Relaxed structures: P-3m1 PtTe2(0001) on Pbam Pb3O4(100)

5 cells of PtTe2(0001) on 2 of Pb3O4(100), with [1-100] along [001]; the film is strained by −1.8% and −2.2% in the plane and +3.5% along its normal. The learned potential PET-MAD placed the film on the substrate, for up to three pairs of terminations. DFT then relaxed up to 6 Å on each side of the interface, with the rest of the substrate held and the rest of the film rigid, and the same atoms of each slab alone.

The interface (56 O, 42 Pb, 15 Pt and 30 Te atoms), relaxed in r2SCAN+rVV10:
143
Lattice="-6.878 0 0 -3.439 -9.8833 0 0 0 53.76" pbc="T T F"
O -8.593 -8.877 7.435
O -5.154 -8.877 7.435
O -6.876 -1.878 7.466
O -3.437 -1.878 7.466
Pb -6.875 -9.829 8.351
Pb -3.436 -9.829 8.351
Pb -5.157 -2.941 8.446
Pb -1.718 -2.941 8.446
Pb -8.596 -6.782 8.485
Pb -5.157 -6.782 8.485
O -6.876 -7.903 9.486
O -3.437 -7.903 9.486
O -5.158 -0.896 9.529
O -1.719 -0.896 9.529
O -8.598 -5.835 10.728
O -5.159 -5.835 10.728
O -6.881 -3.036 10.816
O -3.442 -3.036 10.816
Pb -8.594 -8.05 11.812
Pb -5.155 -8.05 11.812
Pb -6.878 -4.934 11.843
Pb -3.439 -4.934 11.843
Pb -5.162 -1.83 11.846
Pb -1.722 -1.83 11.846
O -6.878 -6.854 12.845
O -3.439 -6.854 12.845
O -5.159 -4.051 12.942
O -1.72 -4.051 12.942
O -8.598 -8.992 14.131
O -5.159 -8.992 14.131
O -6.878 -1.912 14.228
O -3.439 -1.912 14.228
Pb -8.598 -6.789 15.186
Pb -5.159 -6.789 15.186
Pb -3.439 0 15.239
Pb 0 0 15.239
Pb -5.159 -3.094 15.291
Pb -1.72 -3.094 15.291
O -6.878 -7.971 16.249
O -3.439 -7.971 16.249
O -5.159 -0.891 16.346
O -1.72 -0.891 16.346
O -8.598 -5.833 17.535
O -5.159 -5.833 17.535
O -6.878 -3.029 17.632
O -3.439 -3.029 17.632
Pb -8.598 -8.036 18.59
Pb -5.159 -8.036 18.59
Pb -6.878 -4.942 18.642
Pb -3.439 -4.942 18.642
Pb -5.159 -1.848 18.695
Pb -1.72 -1.848 18.695
O -6.878 -6.854 19.653
O -3.439 -6.854 19.653
O -5.159 -4.051 19.75
O -1.72 -4.051 19.75
O -8.598 -8.992 20.939
O -5.159 -8.992 20.939
O -6.878 -1.912 21.036
O -3.439 -1.912 21.036
Pb -8.598 -6.789 21.994
Pb -5.159 -6.789 21.994
Pb -3.439 0 22.046
Pb 0 0 22.046
Pb -5.159 -3.094 22.099
Pb -1.72 -3.094 22.099
O -6.878 -7.971 23.057
O -3.439 -7.971 23.057
O -5.159 -0.891 23.154
O -1.72 -0.891 23.154
O -8.598 -5.833 24.343
O -5.159 -5.833 24.343
O -6.878 -3.029 24.44
O -3.439 -3.029 24.44
Pb -8.598 -8.048 25.36
Pb -5.152 -8.049 25.363
Pb -6.878 -4.949 25.451
Pb -3.44 -4.947 25.452
Pb -5.159 -1.857 25.492
Pb -1.717 -1.857 25.486
O -6.876 -6.872 26.439
O -3.437 -6.858 26.457
O -5.161 -4.063 26.566
O -1.722 -4.061 26.56
O -8.587 -8.994 27.68
O -5.147 -8.988 27.676
O -6.889 -2.004 27.795
O -3.463 -1.998 27.81
Pb -8.559 -6.91 28.722
Pb -5.151 -6.909 28.728
Pb -3.444 -0.058 28.84
Pb -6.887 -0.031 28.831
Pb -5.185 -3.09 28.865
Pb -1.729 -3.092 28.856
O -3.414 -7.952 29.708
O -6.852 -8.043 29.759
O -5.199 -0.951 29.838
O -1.717 -0.959 29.825
Te -3.776 -4.968 32.431
Te -3.799 -8.99 32.495
Te -7.253 -6.904 32.463
Te -7.235 -2.993 32.482
Te -3.734 -1.034 32.503
Pt -8.375 -8.934 33.881
Pt -4.939 -6.96 33.859
Pt -8.382 -4.97 33.915
Pt -4.933 -3.003 33.89
Pt -1.491 -1.033 33.958
Te -6.078 -8.919 35.266
Te -2.656 -6.963 35.252
Te -6.086 -4.989 35.259
Te -2.667 -3.01 35.32
Te -6.052 -1.029 35.284
Te -3.812 -8.919 37.945
Te -7.251 -6.942 37.945
Te -3.812 -4.966 37.945
Te -7.251 -2.989 37.945
Te -3.812 -1.013 37.945
Pt -8.4 -8.918 39.353
Pt -4.961 -6.941 39.353
Pt -8.4 -4.965 39.353
Pt -4.961 -2.988 39.353
Pt -1.522 -1.012 39.353
Te -6.109 -8.918 40.761
Te -2.67 -6.942 40.761
Te -6.109 -4.965 40.761
Te -2.67 -2.988 40.761
Te -6.109 -1.012 40.761
Te -3.827 -8.925 43.492
Te -7.266 -6.948 43.492
Te -3.827 -4.972 43.492
Te -7.266 -2.995 43.492
Te -3.827 -1.018 43.492
Pt -8.415 -8.925 44.894
Pt -4.976 -6.948 44.894
Pt -8.415 -4.971 44.894
Pt -4.976 -2.995 44.894
Pt -1.537 -1.018 44.894
Te -6.125 -8.925 46.321
Te -2.686 -6.949 46.321
Te -6.125 -4.972 46.321
Te -2.686 -2.995 46.321
Te -6.125 -1.019 46.321

The strained slab of P-3m1 PtTe2(0001) alone (15 Pt and 30 Te atoms), relaxed in r2SCAN+rVV10:
45
Lattice="-6.878 0 0 -3.439 -9.8833 0 0 0 28" pbc="T T F"
Te -3.79 -8.943 7.065
Te -7.229 -6.966 7.066
Te -3.791 -4.989 7.065
Te -7.23 -3.013 7.065
Te -3.791 -1.037 7.065
Pt -8.381 -8.945 8.494
Pt -4.941 -6.968 8.494
Pt -8.382 -4.991 8.494
Pt -4.943 -3.015 8.494
Pt -1.503 -1.038 8.494
Te -6.089 -8.947 9.87
Te -2.649 -6.97 9.87
Te -6.089 -4.994 9.87
Te -2.65 -3.017 9.87
Te -6.089 -1.04 9.87
Te -3.812 -8.935 12.595
Te -7.251 -6.958 12.595
Te -3.812 -4.981 12.595
Te -7.251 -3.005 12.595
Te -3.812 -1.028 12.595
Pt -8.4 -8.934 14.003
Pt -4.961 -6.957 14.003
Pt -8.4 -4.98 14.003
Pt -4.961 -3.004 14.003
Pt -1.522 -1.027 14.003
Te -6.109 -8.934 15.411
Te -2.67 -6.957 15.411
Te -6.109 -4.98 15.411
Te -2.67 -3.004 15.411
Te -6.109 -1.027 15.411
Te -3.828 -8.94 18.142
Te -7.267 -6.964 18.142
Te -3.828 -4.987 18.142
Te -7.267 -3.01 18.142
Te -3.828 -1.034 18.142
Pt -8.415 -8.94 19.544
Pt -4.976 -6.964 19.544
Pt -8.415 -4.987 19.544
Pt -4.976 -3.01 19.544
Pt -1.537 -1.034 19.544
Te -6.125 -8.941 20.971
Te -2.686 -6.964 20.971
Te -6.125 -4.987 20.971
Te -2.686 -3.011 20.971
Te -6.125 -1.034 20.971
